Relaxed surfaces of Ba2SSe (R-3m)

Miller indices refer to the conventional cell with roughly a = 4.6 Å, c = 22.7 Å. A slab's termination, or an adsorbate's site, needn't be the most stable one. Unless it was free, the lattice is the bulk crystal's, which may come from another functional.

A (10-14) slab (10 Ba, 5 S and 5 Se atoms), relaxed in r2SCAN:
20
Lattice="4.6115 0 0 0 9.231 0 0 0 28.9195" pbc="T T F"
Se 2.306 2.305 7.913
Ba 0 4.675 7.956
S 2.306 6.93 8.015
Ba 0 9.177 8.014
S 0 0.005 11.173
Ba 2.306 2.256 11.203
Se 0 4.61 11.186
Ba 2.306 6.973 11.163
Ba 0 0.051 14.423
S 2.306 2.304 14.46
Ba 0 4.557 14.496
Se 2.306 6.919 14.46
Ba 2.306 2.351 17.716
S 0 4.603 17.746
Se 0 9.228 17.733
Ba 2.306 6.865 17.756
Ba 0 4.662 20.905
S 2.306 6.908 20.904
Se 2.306 2.302 21.007
Ba 0 9.163 20.964

A (0001) slab (8 Ba, 4 S and 4 Se atoms), relaxed in r2SCAN with the first 6 atoms held:
16
Lattice="4.6115 0 0 0 7.9873 0 0 0 30.8809" pbc="T T F"
Se 0 0 13.494
Se 2.306 3.994 13.494
Ba 0 2.662 15.44
Ba 2.306 6.656 15.44
S 2.306 1.331 17.264
S 0 5.325 17.264
Ba 0 0.153 8.302
S 2.306 6.828 9.618
S 0 2.525 9.843
Ba 0 5.227 11.436
Ba 2.306 1.381 11.637
Ba 0 7.938 19.031
Ba 2.306 4.063 19.16
Se 2.306 6.726 20.966
Se 0 2.578 21.121
Ba 2.306 1.2 22.56

A (0001) slab (8 Ba, 4 S and 4 Se atoms), relaxed in r2SCAN:
16
Lattice="4.6115 0 0 0 7.9873 0 0 0 30.8809" pbc="T T F"
S 0 0.104 8.319
Ba 2.306 6.815 9.611
Ba 0 2.506 9.843
Se 0 5.28 11.622
Se 2.306 1.368 11.709
Ba 2.306 4.033 13.602
Ba 0 7.951 13.62
S 0 2.647 15.436
S 2.306 6.671 15.445
Ba 2.306 1.367 17.26
Ba 0 5.285 17.279
Se 0 7.95 19.172
Se 2.306 4.038 19.259
Ba 2.306 6.812 21.038
Ba 0 2.503 21.269
S 2.306 1.227 22.562

A (10-14) slab (14 Ba, 7 S and 7 Se atoms), relaxed in r2SCAN with the first 6 atoms held:
28
Lattice="4.6115 0 0 0 9.231 0 0 0 35.444" pbc="T T F"
Ba 0 4.561 14.495
Ba 2.306 2.35 17.687
S 0 4.607 17.722
Se 0 9.223 17.722
Ba 2.306 6.865 17.757
Ba 0 4.653 20.949
Se 2.306 2.305 7.91
Ba 0 4.675 7.951
S 2.306 6.93 8.011
Ba 0 9.176 8.004
S 0 0.003 11.165
Ba 2.306 2.257 11.196
Se 0 4.611 11.181
Ba 2.306 6.973 11.162
Ba 0 0.048 14.414
S 2.306 2.303 14.449
Se 2.306 6.921 14.469
Se 2.306 2.294 20.975
S 2.306 6.912 20.995
Ba 0 9.167 21.03
Ba 2.306 6.958 24.248
Ba 2.306 2.242 24.282
Se 0 4.603 24.263
S 0 9.211 24.279
Ba 0 0.038 27.44
S 2.306 2.284 27.433
Ba 0 4.54 27.493
Se 2.306 6.91 27.534
